Relaxed structures from a DFT study of the gas-phase reaction Hf(CH3)2Cp2 + Si(OH)(NH2)3 → Hf(OSi(NH2)3)(CH3)2Cp + CpH; second reactant: a molecular model of a silanol on nitride, surface modeled: silicon nitride

They can include metastable forms and fragments. Learned potentials proposed many of the starting structures.

A free molecule (7 C, 17 H, 1 Hf, 3 N, 1 O and 1 Si atoms, singlet), relaxed in ωB97X-D3(BJ):
30
pbc="F F F"
Hf -0.116 -0.308 0.959
C -1.146 -1.82 2.238
H -1.195 -1.533 3.303
H -0.578 -2.769 2.178
H -2.177 -2.042 1.91
C 1.986 -0.35 1.723
H 2.046 -0.104 2.798
H 2.67 0.34 1.197
H 2.39 -1.373 1.6
C 0.032 2.136 1.567
H 0.986 2.523 1.923
C -0.379 2.052 0.21
H 0.22 2.334 -0.656
C -1.676 1.477 0.181
H -2.254 1.252 -0.716
C -2.062 1.2 1.518
H -2.998 0.739 1.834
C -1.009 1.612 2.372
H -0.991 1.511 3.458
N 1.828 0.278 -2.108
H 2.522 -0.022 -1.437
H 2.274 0.678 -2.92
Si 0.425 -0.709 -2.322
N -0.626 0.291 -3.226
H -0.673 1.286 -3.088
H -1.444 -0.083 -3.678
N 0.49 -2.189 -3.18
H 0.684 -3.047 -2.689
H 0.771 -2.231 -4.147
O -0.002 -1.129 -0.801
